Relaxed structures: CaInO2Cl

In CaInO2Cl, every Cl atom was replaced by Br or I. Each began in the structure of CaInO2Cl, and the atoms and the lattice relaxed within its symmetry.

CaInO2Cl (C2/m), relaxed in r2SCAN+D3(BJ)-ATM (our DFT code):
{"group": "C2/m", "cell": {"a": 11.058, "b": 3.968, "c": 8.378, "beta": 102.9}, "sites": [["Ca", "4i", 0.1148, 0, 0.2999], ["Cl", "4i", 0.1654, 0, 0.6364], ["In", "4i", 0.1339, 0.5, 0.9763], ["O", "4i", 0.037, 0.5, 0.1822], ["O", "4i", 0.1828, 0, 0.0586]]}

CaInO2Cl (C2/m), relaxed in LDA (CP2K):
{"group": "C2/m", "cell": {"a": 11.044, "b": 3.923, "c": 8.231, "beta": 102.54}, "sites": [["Ca", "4i", 0.1172, 0, 0.3028], ["Cl", "4i", 0.1681, 0, 0.6404], ["In", "4i", 0.1327, 0.5, 0.9702], ["O", "4i", 0.0388, 0.5, 0.1854], ["O", "4i", 0.1827, 0, 0.0592]]}

CaInO2Br (C2/m), relaxed in PBEsol (our DFT code):
{"group": "C2/m", "cell": {"a": 11.158, "b": 3.981, "c": 8.622, "beta": 102.56}, "sites": [["Br", "4i", 0.1618, 0, 0.6372], ["Ca", "4i", 0.112, 0, 0.2888], ["In", "4i", 0.1338, 0.5, 0.9751], ["O", "4i", 0.0372, 0.5, 0.1758], ["O", "4i", 0.1832, 0, 0.0572]]}

CaInO2Br (C2/m), relaxed in r2SCAN (our DFT code):
{"group": "C2/m", "cell": {"a": 11.17, "b": 4.001, "c": 8.715, "beta": 102.59}, "sites": [["Br", "4i", 0.1614, 0, 0.6361], ["Ca", "4i", 0.111, 0, 0.2873], ["In", "4i", 0.1344, 0.5, 0.9777], ["O", "4i", 0.0361, 0.5, 0.1732], ["O", "4i", 0.183, 0, 0.0557]]}

CaInO2I (C2/m), relaxed in PBEsol (our DFT code):
{"group": "C2/m", "cell": {"a": 11.32, "b": 4.025, "c": 9.07, "beta": 101.97}, "sites": [["Ca", "4i", 0.1069, 0, 0.2693], ["I", "4i", 0.1592, 0, 0.6374], ["In", "4i", 0.1344, 0.5, 0.9755], ["O", "4i", 0.036, 0.5, 0.164], ["O", "4i", 0.1828, 0, 0.0514]]}

CaInO2I (C2/m), relaxed in r2SCAN (our DFT code):
{"group": "C2/m", "cell": {"a": 11.328, "b": 4.052, "c": 9.224, "beta": 101.99}, "sites": [["Ca", "4i", 0.1059, 0, 0.2665], ["I", "4i", 0.1594, 0, 0.6372], ["In", "4i", 0.135, 0.5, 0.9785], ["O", "4i", 0.0348, 0.5, 0.1607], ["O", "4i", 0.1825, 0, 0.0496]]}

CaInO2I (C2/m), relaxed in r2SCAN+D3(BJ)-ATM (our DFT code):
{"group": "C2/m", "cell": {"a": 11.313, "b": 4.038, "c": 9.138, "beta": 101.97}, "sites": [["Ca", "4i", 0.106, 0, 0.2682], ["I", "4i", 0.1591, 0, 0.6373], ["In", "4i", 0.1349, 0.5, 0.9777], ["O", "4i", 0.035, 0.5, 0.1621], ["O", "4i", 0.1823, 0, 0.0498]]}

CaInO2I (C2/m), relaxed in LDA (CP2K):
{"group": "C2/m", "cell": {"a": 11.287, "b": 3.995, "c": 8.932, "beta": 101.81}, "sites": [["Ca", "4i", 0.1081, 0, 0.2722], ["I", "4i", 0.1592, 0, 0.6391], ["In", "4i", 0.1338, 0.5, 0.9726], ["O", "4i", 0.0371, 0.5, 0.1657], ["O", "4i", 0.1824, 0, 0.0509]]}
